Relaxed structures from a DFT study of Zr on Ti's site at the coherent twin boundary through the cations on (111) in TiN (Fm-3m)

They can include metastable forms and reference structures, such as a clean host or a free molecule. Learned potentials proposed many of the starting structures, and made any amorphous part.

A guest at one site (N126Ti125Zr), relaxed in r2SCAN:
252
Lattice="8.9782 0 0 -4.4891 7.7754 0 0 0 34.3876" pbc="T T T"
Zr 1.496 0.864 1.149
Ti 5.985 3.456 1.148
Ti 4.525 0.864 1.152
Ti 7.446 0.864 1.152
Ti -0.018 3.487 1.152
Ti 3.011 3.487 1.152
Ti -1.479 6.016 1.152
Ti 1.496 6.048 1.156
Ti 4.471 6.016 1.152
N 5.985 1.733 2.383
N -0.044 1.753 2.41
N 3.037 1.753 2.41
N -1.501 4.317 2.383
N 1.496 4.321 2.374
N 4.493 4.317 2.383
N -2.993 6.86 2.41
N 0.001 6.911 2.374
N 2.992 6.911 2.374
Ti 1.496 2.611 3.622
Ti 4.491 2.593 3.595
Ti 7.48 2.593 3.595
Ti 0.004 5.186 3.593
Ti 2.989 5.186 3.593
Ti 5.985 5.181 3.595
Ti -1.48 7.766 3.622
Ti 1.496 7.771 3.593
Ti 4.472 7.766 3.622
N 1.496 0.864 4.836
N 4.495 0.866 4.839
N 7.476 0.866 4.839
N -0.005 3.459 4.839
N 2.997 3.459 4.839
N 5.985 3.456 4.849
N -1.496 6.042 4.839
N 1.496 6.048 4.836
N 4.488 6.042 4.839
Ti 0.002 1.727 6.056
Ti 2.991 1.727 6.056
Ti 5.985 1.723 6.06
Ti -1.492 4.322 6.06
Ti 1.496 4.319 6.055
Ti 4.485 4.322 6.06
Ti -2.993 6.914 6.056
Ti 0 6.912 6.055
Ti 2.993 6.912 6.055
N 2.994 -0.001 7.245
N 8.977 -0.001 7.245
N -1.497 2.592 7.244
N 1.496 2.593 7.245
N 4.489 2.592 7.244
N -2.993 5.183 7.244
N 0.002 5.185 7.246
N 2.991 5.185 7.246
N 1.496 7.773 7.246
Ti 1.496 0.864 8.537
Ti 4.489 0.864 8.538
Ti 7.482 0.864 8.538
Ti 0 3.456 8.538
Ti 2.993 3.456 8.538
Ti 5.985 3.456 8.537
Ti -1.497 6.047 8.538
Ti 1.496 6.048 8.537
Ti 4.489 6.047 8.538
N 0 0 9.83
N 2.993 0 9.83
N 5.985 0 9.831
N -1.497 2.592 9.83
N 1.496 2.592 9.83
N 4.489 2.592 9.83
N -2.993 5.183 9.83
N 0 5.184 9.831
N 2.993 5.184 9.831
Ti 0.001 1.728 11.017
Ti 2.992 1.728 11.017
Ti 5.985 1.728 11.016
Ti -1.496 4.32 11.016
Ti 1.496 4.32 11.017
Ti 4.489 4.32 11.016
Ti -2.993 6.912 11.017
Ti 0 6.911 11.017
Ti 2.993 6.911 11.017
N 1.496 0.864 12.236
N 4.489 0.864 12.236
N 7.482 0.864 12.236
N 0 3.456 12.236
N 2.993 3.456 12.236
N 5.985 3.456 12.235
N -1.496 6.047 12.236
N 1.496 6.048 12.236
N 4.489 6.047 12.236
Ti 0 0 13.473
Ti 2.993 0 13.473
Ti 5.985 0 13.473
Ti -1.496 2.592 13.473
Ti 1.496 2.592 13.473
Ti 4.489 2.592 13.473
Ti -2.993 5.184 13.473
Ti 0 5.184 13.473
Ti 2.993 5.184 13.473
N 0 1.728 14.685
N 2.993 1.728 14.685
N 5.985 1.728 14.685
N -1.496 4.32 14.685
N 1.496 4.32 14.685
N 4.489 4.32 14.685
N -2.993 6.911 14.685
N 0 6.911 14.685
N 2.993 6.911 14.685
Ti 1.496 0.864 15.899
Ti 4.489 0.864 15.899
Ti 7.482 0.864 15.899
Ti 0 3.456 15.899
Ti 2.993 3.456 15.899
Ti 5.985 3.456 15.899
Ti -1.496 6.047 15.899
Ti 1.496 6.048 15.899
Ti 4.489 6.047 15.899
N 0 0 17.123
N 2.993 0 17.123
N 5.985 0 17.123
N -1.496 2.592 17.123
N 1.496 2.592 17.123
N 4.489 2.592 17.123
N -2.993 5.184 17.123
N 0 5.184 17.123
N 2.993 5.184 17.123
Ti 0 1.728 18.346
Ti 2.993 1.728 18.346
Ti 5.985 1.728 18.346
Ti -1.496 4.32 18.346
Ti 1.496 4.32 18.346
Ti 4.489 4.32 18.346
Ti -2.993 6.912 18.346
Ti 0 6.911 18.346
Ti 2.993 6.911 18.346
N 1.496 0.864 19.561
N 4.489 0.864 19.561
N 7.482 0.864 19.561
N 0 3.456 19.561
N 2.993 3.456 19.561
N 5.985 3.456 19.561
N -1.496 6.047 19.561
N 1.496 6.048 19.561
N 4.489 6.047 19.561
Ti 0 0 20.773
Ti 2.993 0 20.773
Ti 5.985 0 20.773
Ti -1.496 2.592 20.773
Ti 1.496 2.592 20.773
Ti 4.489 2.592 20.773
Ti -2.993 5.183 20.773
Ti 0 5.184 20.773
Ti 2.993 5.184 20.773
N 0 1.728 22.01
N 2.993 1.728 22.01
N 5.985 1.728 22.01
N -1.496 4.32 22.01
N 1.496 4.32 22.01
N 4.489 4.32 22.01
N -2.993 6.911 22.01
N 0 6.911 22.01
N 2.993 6.911 22.01
Ti 1.496 0.864 23.229
Ti 4.489 0.864 23.229
Ti 7.482 0.864 23.229
Ti 0 3.456 23.229
Ti 2.993 3.456 23.229
Ti 5.985 3.456 23.229
Ti -1.496 6.048 23.229
Ti 1.496 6.048 23.228
Ti 4.489 6.048 23.229
N 0 0 24.415
N 2.993 0 24.415
N 5.985 0 24.415
N -1.496 2.592 24.416
N 1.496 2.592 24.415
N 4.489 2.592 24.416
N -2.993 5.184 24.416
N 0 5.184 24.415
N 2.993 5.184 24.415
Ti 0 1.728 25.708
Ti 2.993 1.728 25.708
Ti 5.985 1.728 25.708
Ti -1.497 4.319 25.708
Ti 1.496 4.32 25.709
Ti 4.49 4.319 25.708
Ti -2.993 6.911 25.708
Ti 0 6.911 25.709
Ti 2.993 6.911 25.709
N 0.001 0 27.001
N 2.992 0 27.001
N 5.985 0 27.001
N -1.496 2.592 27.001
N 1.496 2.591 27.001
N 4.489 2.592 27.001
N -2.993 5.184 27.001
N 0 5.183 27.001
N 2.993 5.183 27.001
Ti 1.496 0.864 28.193
Ti 4.489 0.863 28.187
Ti 7.482 0.863 28.187
Ti 0.001 3.456 28.187
Ti 2.992 3.456 28.187
Ti 5.985 3.456 28.188
Ti -1.496 6.048 28.187
Ti 1.496 6.048 28.187
Ti 4.488 6.048 28.187
N -0.002 1.729 29.406
N 2.995 1.729 29.406
N 5.985 1.73 29.406
N -1.498 4.318 29.406
N 1.496 4.32 29.407
N 4.491 4.318 29.406
N -2.993 6.909 29.406
N 0 6.911 29.407
N 2.992 6.911 29.407
Ti 0.002 0.001 30.644
Ti 2.991 0.001 30.644
Ti 5.985 0.004 30.643
Ti -1.495 2.591 30.644
Ti 1.496 2.59 30.644
Ti 4.487 2.591 30.644
Ti -2.993 5.186 30.644
Ti -0.004 5.182 30.643
Ti 2.996 5.182 30.643
N 1.496 6.048 31.846
N 1.496 0.864 31.859
N 4.495 0.862 31.856
N 7.476 0.862 31.856
N -0.001 3.462 31.856
N 2.994 3.462 31.856
N 5.985 3.456 31.858
N -1.492 6.043 31.856
N 4.485 6.043 31.856
Ti -0.018 1.738 33.049
Ti 3.01 1.738 33.049
Ti -2.993 6.891 33.049
Ti 5.985 1.732 33.082
Ti -1.5 4.318 33.082
Ti 1.496 4.323 33.078
Ti 4.493 4.318 33.082
Ti 0.003 6.91 33.078
Ti 2.99 6.91 33.078
N -1.497 2.592 34.309
N 1.496 2.643 34.272
N 4.49 2.592 34.309
N -2.993 5.182 34.309
N 0.004 5.186 34.302
N 2.989 5.186 34.302
N -1.452 7.75 34.272
N 4.445 7.75 34.272
N 1.496 7.771 34.302
